Relaxed point defects in Cd4ZnS5 (R3m)

Each is one defect in a periodic cell, named by the atoms that it adds and removes. Nearby atoms may have rearranged, and its site needn't be the most stable one. Unless it was free, the lattice is the bulk crystal's, which may come from another functional.

One interstitial Zn atom (Cd64S80Zn17, charge +2), relaxed in r2SCAN+rVV10:
161
Lattice="-16.2299 0 0 -8.115 -14.0555 0 -8.115 4.6852 16.7284" pbc="T T T"
Cd -18.254 -3.518 0.013
Cd -6.092 -3.517 0.013
Cd -4.058 0.005 0.013
S -22.344 -10.524 2.505
S -18.228 -10.525 2.505
S -14.187 -10.533 2.509
S -10.155 -10.532 2.509
S -20.287 -7.019 2.511
S -16.215 -7.023 2.508
S -12.172 -7.028 2.477
S -8.129 -7.022 2.508
S -18.255 -3.516 2.527
S -14.198 -3.53 2.508
S -10.144 -3.529 2.509
S -6.088 -3.515 2.528
S -16.236 -0.005 2.511
S -12.171 -0.034 2.506
S -8.106 -0.004 2.512
S -4.056 0.003 2.528
Cd -20.286 -11.714 3.226
Cd -24.371 -11.72 3.406
Cd -16.203 -11.72 3.408
Cd -12.171 -11.712 3.437
Cd -22.324 -8.174 3.405
Cd -18.251 -8.175 3.407
Cd -14.187 -8.192 3.421
Cd -10.158 -8.191 3.421
Cd -20.287 -4.679 3.437
Cd -16.228 -4.687 3.434
Cd -12.172 -4.703 3.421
Cd -8.116 -4.687 3.436
Cd -18.264 -1.176 3.437
Cd -14.219 -1.192 3.406
Cd -10.124 -1.191 3.408
Cd -6.079 -1.175 3.437
S -24.375 -11.709 5.949
S -20.284 -11.713 5.909
S -22.334 -8.172 5.949
S -16.196 -11.71 5.952
S -12.168 -11.711 5.973
S -18.241 -8.175 5.951
S -14.197 -8.196 5.953
S -10.147 -8.197 5.953
S -20.284 -4.68 5.972
S -16.228 -4.685 5.971
S -12.172 -4.69 5.952
S -8.114 -4.688 5.973
S -18.26 -1.176 5.972
S -14.21 -1.198 5.95
S -10.128 -1.2 5.952
S -6.08 -1.173 5.972
Zn -20.29 -9.201 6.507
Zn -14.347 1.089 6.507
Zn -9.989 1.083 6.517
Zn -24.364 -9.359 6.578
Zn -16.21 -9.359 6.581
Zn -12.173 -9.368 6.604
Zn -14.2 -5.858 6.604
Zn -10.146 -5.858 6.604
Zn -22.312 -5.824 6.603
Zn -18.255 -5.826 6.603
Zn -16.254 -2.361 6.603
Zn -12.171 -2.367 6.581
Zn -8.083 -2.362 6.601
Zn -20.287 -2.343 6.609
Zn -18.284 1.151 6.603
Zn -6.053 1.154 6.601
Zn -20.284 -11.712 8.23
S -20.286 -9.461 8.907
S -12.172 -9.36 8.915
S -24.391 -9.342 8.897
S -16.181 -9.341 8.9
S -22.318 -5.877 8.919
S -18.254 -5.877 8.92
S -14.191 -5.86 8.916
S -10.151 -5.86 8.916
S -12.17 -2.397 8.899
S -20.286 -2.342 8.921
S -16.207 -2.334 8.919
S -8.132 -2.335 8.918
S -18.24 1.185 8.919
S -14.121 1.219 8.907
S -10.22 1.218 8.913
S -6.101 1.185 8.918
Cd -12.172 -7.028 9.848
Cd -22.318 -3.516 9.821
Cd -18.254 -3.515 9.821
Cd -20.286 0.004 9.821
Cd -26.404 -10.536 9.851
Cd -14.171 -10.537 9.851
Cd -24.365 -7.005 9.851
Cd -20.287 -6.963 9.875
Cd -16.208 -7.003 9.852
Cd -14.21 -3.543 9.852
Cd -10.132 -3.542 9.852
Cd -16.286 -0.032 9.875
Cd -8.056 -0.034 9.875
Cd -22.486 -10.444 9.986
Cd -18.088 -10.441 9.988
Cd -12.174 -0.195 9.986
S -22.318 -3.517 12.335
S -18.252 -3.517 12.336
S -20.286 0.004 12.335
S -26.372 -10.538 12.359
S -22.321 -10.538 12.439
S -18.252 -10.539 12.44
S -14.199 -10.538 12.359
S -20.286 -7.055 12.364
S -24.347 -7.031 12.359
S -16.224 -7.031 12.36
S -12.171 -7.028 12.359
S -14.195 -3.517 12.36
S -10.144 -3.517 12.36
S -16.205 0.013 12.365
S -12.17 -0.007 12.439
S -8.136 0.013 12.364
Cd -26.379 -8.197 13.289
Cd -22.332 -8.171 13.327
Cd -18.242 -8.171 13.326
Cd -14.194 -8.198 13.289
Cd -24.34 -4.685 13.279
Cd -20.286 -4.683 13.257
Cd -16.232 -4.685 13.279
Cd -12.171 -4.693 13.289
Cd -22.313 -1.174 13.257
Cd -18.26 -1.174 13.257
Cd -14.218 -1.201 13.326
Cd -10.125 -1.201 13.326
Cd -20.286 2.338 13.279
Cd -16.264 2.341 13.327
Cd -12.173 2.341 13.339
Cd -8.08 2.341 13.326
S -30.428 -8.198 15.805
S -26.376 -8.198 15.805
S -22.314 -8.192 15.828
S -18.26 -8.193 15.827
S -28.402 -4.688 15.805
S -24.334 -4.68 15.792
S -20.287 -4.686 15.771
S -16.24 -4.679 15.792
S -26.367 -1.173 15.827
S -22.317 -1.171 15.771
S -18.258 -1.17 15.771
S -14.207 -1.173 15.827
S -24.34 2.338 15.827
S -20.287 2.331 15.792
S -16.234 2.338 15.828
S -12.172 2.343 15.84
Cd -24.35 -9.368 16.721
Cd -16.226 -9.369 16.72
Cd -26.36 -5.849 16.7
Cd -22.307 -5.842 16.721
Cd -18.268 -5.842 16.72
Cd -14.215 -5.849 16.7
Cd -24.328 -2.343 16.72
Cd -20.288 -2.343 16.684
Cd -16.248 -2.343 16.719
Cd -12.173 -2.349 16.72
Cd -22.308 1.155 16.719
Cd -18.268 1.155 16.721
Cd -20.288 4.669 16.7

One interstitial Cd atom (Cd65S80Zn16, charge +2), relaxed in r2SCAN+rVV10:
161
Lattice="-16.2299 0 0 -8.115 -14.0555 0 -8.115 4.6852 16.7284" pbc="T T T"
Cd -16.259 -14.047 0.017
Cd -22.298 -10.523 0.017
Cd -18.26 -10.542 0.01
Cd -14.224 -10.519 0.018
Cd -20.298 -7.057 0.017
Cd -16.226 -7.053 0.018
Cd -12.146 0.006 0.017
Cd -24.211 -13.981 0.131
Cd -12.308 -13.973 0.131
Cd -10.144 -10.412 0.05
Cd -18.267 -3.668 0.132
Cd -14.09 -3.58 0.052
Cd -6.199 -3.576 0.051
S -10.144 -10.555 2.535
S -22.312 -10.543 2.525
S -18.259 -10.541 2.523
S -14.206 -10.54 2.526
S -20.285 -7.03 2.526
S -16.234 -7.029 2.526
S -12.177 -7.029 2.505
S -8.111 -7.029 2.504
S -14.214 -3.506 2.536
S -10.144 -3.508 2.504
S -6.074 -3.504 2.535
S -12.172 0.004 2.525
S -8.117 0.006 2.525
S -18.261 -3.514 2.591
S -16.23 0 2.59
S -4.06 0.004 2.59
Cd -22.32 -8.199 3.448
Cd -10.145 -8.189 3.437
Cd -12.165 -4.69 3.438
Cd -8.124 -4.689 3.437
Cd -10.145 -1.173 3.45
Cd -24.332 -11.689 3.48
Cd -20.282 -11.71 3.457
Cd -16.237 -11.709 3.459
Cd -12.189 -11.686 3.482
Cd -18.26 -8.206 3.458
Cd -14.201 -8.197 3.451
Cd -20.304 -4.711 3.482
Cd -16.218 -4.709 3.481
Cd -18.262 -1.171 3.505
Cd -14.173 -1.171 3.482
Cd -6.117 -1.169 3.482
S -24.344 -11.707 5.995
S -20.286 -11.712 5.985
S -16.229 -11.711 5.987
S -12.171 -11.705 5.996
S -22.312 -8.2 5.974
S -18.258 -8.198 5.985
S -14.203 -8.197 5.976
S -10.141 -8.195 5.959
S -20.29 -4.686 5.995
S -16.228 -4.684 5.996
S -12.171 -4.684 5.959
S -8.116 -4.687 5.958
S -18.26 -1.169 6.014
S -14.199 -1.171 5.996
S -10.144 -1.169 5.975
S -6.09 -1.173 5.996
Zn -24.346 -9.36 6.606
Zn -20.289 -9.369 6.608
Zn -16.226 -9.367 6.609
Zn -12.166 -9.355 6.608
Zn -22.326 -5.86 6.606
Zn -18.259 -5.857 6.616
Zn -14.192 -5.854 6.607
Zn -10.144 -5.856 6.6
Zn -12.169 -2.35 6.607
Zn -8.123 -2.354 6.608
Zn -20.293 -2.346 6.63
Zn -16.227 -2.343 6.631
Zn -18.258 1.179 6.63
Zn -14.2 1.174 6.616
Zn -10.144 1.167 6.609
Zn -6.085 1.172 6.616
S -24.361 -9.354 8.916
S -20.305 -9.358 8.937
S -16.209 -9.358 8.938
S -12.156 -9.354 8.918
S -10.144 -5.855 8.91
S -22.337 -5.849 8.916
S -18.258 -5.85 8.933
S -14.18 -5.847 8.917
S -12.168 -2.362 8.917
S -8.119 -2.365 8.917
S -20.29 -2.344 8.941
S -16.227 -2.343 8.942
S -10.142 1.149 8.938
S -18.258 1.176 8.941
S -14.205 1.171 8.933
S -6.081 1.169 8.932
Cd -18.257 -10.542 9.689
Cd -26.374 -10.539 9.83
Cd -22.35 -10.539 9.792
Cd -14.168 -10.541 9.793
Cd -24.357 -7.021 9.83
Cd -20.305 -7 9.793
Cd -16.212 -6.999 9.793
Cd -12.162 -7.02 9.83
Cd -22.318 -3.516 9.83
Cd -18.259 -3.507 9.836
Cd -14.199 -3.514 9.831
Cd -10.145 -3.526 9.83
Cd -20.281 -0.004 9.835
Cd -16.236 -0.002 9.836
Cd -12.188 -0.028 9.794
Cd -8.099 -0.03 9.793
S -22.38 -10.501 12.325
S -14.14 -10.507 12.326
S -24.36 -7.018 12.348
S -20.349 -6.989 12.325
S -16.166 -6.988 12.326
S -12.16 -7.02 12.348
S -10.144 -3.527 12.348
S -12.172 -0.068 12.326
S -8.114 -0.075 12.325
S -26.375 -10.527 12.351
S -18.256 -10.539 12.358
S -22.328 -3.521 12.351
S -18.257 -3.512 12.359
S -14.186 -3.518 12.351
S -20.285 -0.001 12.358
S -16.23 0.002 12.359
Cd -18.257 -7.996 13.12
Cd -12.348 2.247 13.122
Cd -7.942 2.238 13.123
Cd -26.374 -8.193 13.28
Cd -22.349 -8.177 13.281
Cd -14.17 -8.183 13.281
Cd -24.352 -4.687 13.28
Cd -12.167 -4.689 13.279
Cd -20.294 -4.65 13.274
Cd -16.22 -4.648 13.274
Cd -22.289 -1.196 13.274
Cd -18.258 -1.171 13.279
Cd -14.227 -1.192 13.274
Cd -10.146 -1.207 13.282
Cd -20.255 2.33 13.274
Cd -16.265 2.333 13.273
Cd -10.141 3.517 14.895
S -30.397 -8.179 15.796
S -26.375 -8.19 15.796
S -22.352 -8.175 15.796
S -18.258 -8.176 15.797
S -28.396 -4.689 15.796
S -24.354 -4.686 15.796
S -20.302 -4.694 15.793
S -16.215 -4.692 15.793
S -26.376 -1.21 15.796
S -22.332 -1.179 15.793
S -18.259 -1.17 15.799
S -14.185 -1.175 15.793
S -24.329 2.33 15.799
S -12.191 2.339 15.797
S -20.289 2.359 15.793
S -16.229 2.363 15.792
Cd -20.289 -2.343 16.72
Cd -16.229 -2.341 16.719
Cd -18.259 1.173 16.719

One Zn vacancy (Cd64S80Zn15, charge -2), relaxed in r2SCAN+rVV10:
159
Lattice="-16.2299 0 0 -8.115 -14.0555 0 -8.115 4.6852 16.7284" pbc="T T T"
Cd -22.315 -10.547 0.016
Cd -18.254 -10.54 0.043
Cd -14.206 -10.539 0.044
Cd -10.148 -10.546 0.016
Cd -16.23 -7.035 0.045
Cd -8.116 -7.035 0.001
Cd -18.252 -3.516 0.016
Cd -14.206 -3.514 0.015
Cd -10.148 -3.51 0.001
Cd -6.079 -3.513 0.002
Cd -16.23 -0.001 0.005
Cd -12.174 0.005 0.016
Cd -4.055 0.003 0.015
S -22.308 -10.545 2.533
S -18.239 -10.529 2.546
S -14.22 -10.529 2.547
S -10.156 -10.546 2.533
S -20.283 -7.031 2.5
S -16.228 -7.049 2.548
S -12.174 -7.026 2.499
S -8.116 -7.033 2.515
S -18.245 -3.522 2.534
S -14.203 -3.517 2.533
S -10.142 -3.507 2.515
S -6.076 -3.513 2.516
S -16.228 0 2.527
S -12.168 0.015 2.533
S -8.11 0.005 2.499
S -4.056 0.009 2.533
Cd -8.112 -4.686 3.438
Cd -24.348 -11.707 3.46
Cd -20.262 -11.693 3.494
Cd -16.231 -11.718 3.545
Cd -12.202 -11.701 3.493
Cd -22.304 -8.19 3.454
Cd -18.263 -8.196 3.548
Cd -14.194 -8.195 3.545
Cd -10.16 -8.193 3.457
Cd -20.281 -4.705 3.457
Cd -16.222 -4.715 3.493
Cd -12.167 -4.699 3.455
Cd -18.263 -1.178 3.462
Cd -14.193 -1.172 3.462
Cd -10.127 -1.158 3.455
Cd -6.099 -1.166 3.456
S -16.232 -11.892 5.994
S -24.35 -11.713 5.989
S -20.288 -11.703 6.012
S -12.181 -11.71 6.01
S -22.366 -8.182 5.98
S -10.095 -8.185 5.982
S -18.414 -8.108 5.997
S -14.043 -8.106 5.993
S -20.316 -4.651 5.982
S -16.22 -4.69 6.011
S -8.109 -4.686 5.972
S -12.128 -4.644 5.981
S -18.256 -1.17 5.991
S -14.202 -1.166 5.991
S -10.153 -1.212 5.981
S -6.075 -1.222 5.982
Zn -24.347 -9.365 6.623
Zn -20.297 -9.285 6.619
Zn -12.173 -9.299 6.617
Zn -18.31 -5.89 6.618
Zn -14.119 -5.889 6.617
Zn -10.131 -5.851 6.617
Zn -22.315 -5.85 6.617
Zn -16.229 -2.371 6.619
Zn -8.117 -2.354 6.616
Zn -20.292 -2.35 6.623
Zn -12.161 -2.337 6.622
Zn -10.086 1.14 6.618
Zn -6.157 1.126 6.618
Zn -18.29 1.184 6.619
Zn -14.181 1.192 6.621
S -16.228 -9.371 8.67
S -24.345 -9.383 8.949
S -12.17 -9.393 8.949
S -22.308 -5.857 8.94
S -10.143 -5.86 8.94
S -18.234 -5.846 8.95
S -14.208 -5.846 8.949
S -20.274 -2.339 8.948
S -16.225 -2.341 8.943
S -12.18 -2.334 8.948
S -8.115 -2.339 8.939
S -18.258 1.168 8.943
S -14.203 1.173 8.944
S -10.163 1.182 8.949
S -6.072 1.176 8.949
S -20.29 -9.384 8.951
Cd -18.133 -10.465 9.751
Cd -14.33 -10.473 9.752
Cd -16.221 -7.176 9.752
Cd -24.339 -7.035 9.837
Cd -20.255 -7.038 9.819
Cd -12.193 -7.049 9.821
Cd -22.311 -3.51 9.838
Cd -10.149 -3.514 9.837
Cd -16.23 -0.001 9.831
Cd -8.121 0.028 9.821
Cd -26.385 -10.546 9.853
Cd -22.304 -10.54 9.853
Cd -18.248 -3.524 9.851
Cd -14.203 -3.525 9.851
Cd -20.296 0.008 9.851
Cd -12.169 0.012 9.853
S -18.256 -10.54 12.317
S -14.203 -10.542 12.317
S -16.226 -7.031 12.318
S -26.372 -10.545 12.38
S -22.313 -10.543 12.38
S -24.341 -7.029 12.368
S -20.279 -7.029 12.359
S -12.173 -7.033 12.36
S -22.314 -3.514 12.369
S -18.255 -3.514 12.379
S -14.2 -3.516 12.379
S -10.143 -3.515 12.368
S -20.286 0 12.379
S -16.228 -0.001 12.356
S -12.172 0.001 12.38
S -8.116 0.004 12.36
Cd -26.378 -8.196 13.29
Cd -22.305 -8.194 13.29
Cd -18.239 -8.21 13.264
Cd -14.216 -8.212 13.264
Cd -24.344 -4.687 13.298
Cd -20.287 -4.695 13.29
Cd -16.228 -4.713 13.276
Cd -12.171 -4.698 13.29
Cd -22.325 -1.168 13.29
Cd -18.255 -1.171 13.282
Cd -14.203 -1.173 13.283
Cd -10.136 -1.17 13.291
Cd -16.227 2.337 13.283
Cd -20.31 2.354 13.276
Cd -12.149 2.354 13.277
Cd -8.116 2.361 13.263
S -30.431 -8.199 15.798
S -26.374 -8.191 15.811
S -22.31 -8.19 15.811
S -18.257 -8.199 15.798
S -28.397 -4.693 15.812
S -24.344 -4.685 15.817
S -20.293 -4.69 15.811
S -16.23 -4.695 15.806
S -26.364 -1.174 15.812
S -22.325 -1.172 15.812
S -18.253 -1.167 15.802
S -14.205 -1.17 15.802
S -24.344 2.343 15.798
S -20.294 2.349 15.806
S -16.226 2.338 15.803
S -12.162 2.346 15.807
Cd -20.286 -2.341 16.723
Cd -12.175 -2.344 16.725
Cd -16.228 4.683 16.723
